Relaxed structures: GaSb/Hg0.4375Zn0.25Mg0.3125Se on GaSb(110)

Each layer is strained to the substrate's lattice, and an alloy is one quasirandom cell.

Bulk Hg0.4375Zn0.25Mg0.3125Se, strained in its (110) plane (7 Hg, 5 Mg, 16 Se and 4 Zn atoms), relaxed in r2SCAN+rVV10:
32
Lattice="8.6394 0 0 0 12.218 0 0 0 8.2179" pbc="T T T"
Se 2.248 4.766 1.024
Mg 8.636 6.091 1.039
Se 6.371 10.633 1.041
Zn 4.348 6.074 1.056
Se 2.209 10.713 1.102
Mg 4.321 12.189 1.081
Hg 8.583 12.162 1.075
Se 6.407 4.658 1.155
Se 8.616 7.755 3.005
Se 4.463 1.526 3.144
Se 8.5 1.727 3.091
Hg 2.224 3.019 3.075
Zn 6.415 3.102 3.093
Se 4.305 7.545 3.076
Mg 2.188 9.081 3.082
Mg 6.401 9.087 3.085
Se 6.334 4.62 5.035
Se 2.306 10.768 5.049
Se 2.282 4.743 5.128
Zn 4.34 6.109 5.105
Hg 8.593 6.077 5.107
Se 6.325 10.681 5.122
Hg 8.609 12.128 5.093
Zn 4.352 12.216 5.105
Se 4.329 1.377 7.143
Se 0.008 1.581 7.185
Hg 2.247 3.046 7.184
Hg 6.421 3.062 7.216
Se 4.433 7.464 7.192
Se 8.6 7.696 7.24
Hg 2.282 9.094 7.167
Mg 6.451 9.133 7.189

A superlattice of the two layers (32 Ga, 14 Hg, 10 Mg, 32 Sb, 32 Se and 8 Zn atoms), relaxed in r2SCAN:
128
Lattice="8.6394 0 0 0 12.218 0 0 0 33.7146" pbc="T T T"
Sb 6.485 10.746 1.025
Ga 4.381 0.092 1.069
Ga 8.578 0.116 1.084
Ga 4.33 6.261 1.057
Ga 8.629 6.293 1.078
Sb 2.155 4.789 1.184
Sb 6.485 4.761 1.173
Sb 2.158 10.899 1.214
Sb 4.33 1.717 3.185
Sb 8.639 1.708 3.214
Sb 4.336 7.84 3.206
Sb 8.629 7.832 3.242
Ga 2.162 3.236 3.305
Ga 6.487 3.241 3.321
Ga 2.161 9.337 3.322
Ga 6.486 9.392 3.268
Ga 0 0.189 5.386
Ga 4.319 0.195 5.367
Ga 0.001 6.288 5.396
Ga 4.318 6.293 5.369
Sb 6.477 10.885 5.436
Sb 2.161 4.762 5.45
Sb 6.478 4.77 5.461
Sb 2.161 10.879 5.458
Sb 4.316 1.71 7.548
Sb 8.638 1.718 7.548
Sb 4.317 7.813 7.547
Ga 2.161 3.24 7.606
Ga 6.473 3.238 7.615
Sb 8.637 7.823 7.555
Ga 2.161 9.344 7.611
Ga 6.472 9.346 7.588
Ga 4.318 0.18 9.707
Ga 8.635 0.176 9.692
Ga 4.319 6.297 9.723
Ga 8.634 6.298 9.718
Sb 6.476 10.871 9.744
Sb 2.156 4.771 9.753
Sb 6.477 4.764 9.771
Sb 2.157 10.873 9.763
Sb 4.314 1.699 11.871
Sb 8.634 1.691 11.851
Ga 2.152 3.221 11.899
Ga 6.475 3.222 11.931
Sb 4.317 7.837 11.876
Sb 8.632 7.826 11.874
Ga 2.151 9.355 11.935
Ga 6.477 9.361 11.921
Ga 0.001 0.166 14.009
Sb 2.157 4.786 14.029
Ga 4.316 6.308 14.026
Ga 8.636 6.321 14.04
Ga 4.314 0.207 14.051
Sb 6.474 4.782 14.074
Sb 2.17 10.861 14.115
Sb 6.463 10.872 14.097
Sb 0.004 1.794 16.084
Ga 2.235 3.226 16.157
Ga 6.4 3.201 16.203
Ga 2.159 9.22 16.215
Ga 6.472 9.217 16.178
Sb 4.307 1.62 16.269
Sb 4.321 7.682 16.267
Sb 8.632 7.714 16.257
Hg 8.606 0 18.089
Se 2.245 4.582 18.234
Zn 4.343 6.007 18.306
Se 2.181 10.544 18.32
Se 6.438 10.516 18.294
Se 6.381 4.47 18.367
Mg 8.61 5.886 18.39
Mg 4.324 12 18.391
Hg 2.203 2.793 20.314
Zn 6.419 2.884 20.343
Se 8.635 7.564 20.315
Mg 2.201 8.901 20.326
Mg 6.436 8.905 20.319
Se 4.458 1.324 20.447
Se 8.489 1.524 20.374
Se 4.322 7.38 20.381
Se 6.332 4.433 22.263
Se 2.287 4.549 22.349
Se 2.303 10.575 22.288
Zn 4.341 5.924 22.386
Hg 8.595 5.879 22.433
Se 6.325 10.482 22.358
Hg 8.604 11.938 22.374
Zn 4.35 12.017 22.404
Se 4.323 1.194 24.421
Hg 2.237 2.875 24.432
Hg 2.275 8.912 24.422
Mg 6.444 8.936 24.419
Se 0.011 1.386 24.465
Hg 6.428 2.871 24.45
Se 4.428 7.278 24.458
Se 8.591 7.507 24.538
Se 2.238 4.584 26.498
Zn 4.346 5.887 26.535
Se 6.378 10.441 26.484
Se 6.408 4.467 26.61
Mg 8.624 5.907 26.556
Se 2.219 10.522 26.571
Mg 4.333 11.998 26.561
Hg 8.591 11.979 26.591
Zn 6.416 2.91 28.548
Se 4.326 7.369 28.541
Se 8.633 7.562 28.526
Mg 2.205 8.888 28.547
Mg 6.432 8.905 28.524
Se 4.468 1.337 28.621
Se 8.499 1.532 28.608
Hg 2.223 2.829 28.55
Se 6.334 4.415 30.492
Zn 4.335 5.887 30.533
Se 6.335 10.501 30.546
Se 2.316 10.59 30.476
Se 2.297 4.51 30.627
Hg 8.612 5.816 30.598
Hg 8.631 11.927 30.612
Zn 4.347 12.013 30.576
Se 4.326 1.253 32.602
Se 4.359 7.401 32.567
Mg 6.448 8.944 32.58
Se 0.005 1.394 32.715
Se 8.638 7.561 32.697
Hg 6.423 3.006 32.832
Hg 2.272 9.209 32.836
Hg 2.236 2.985 32.893
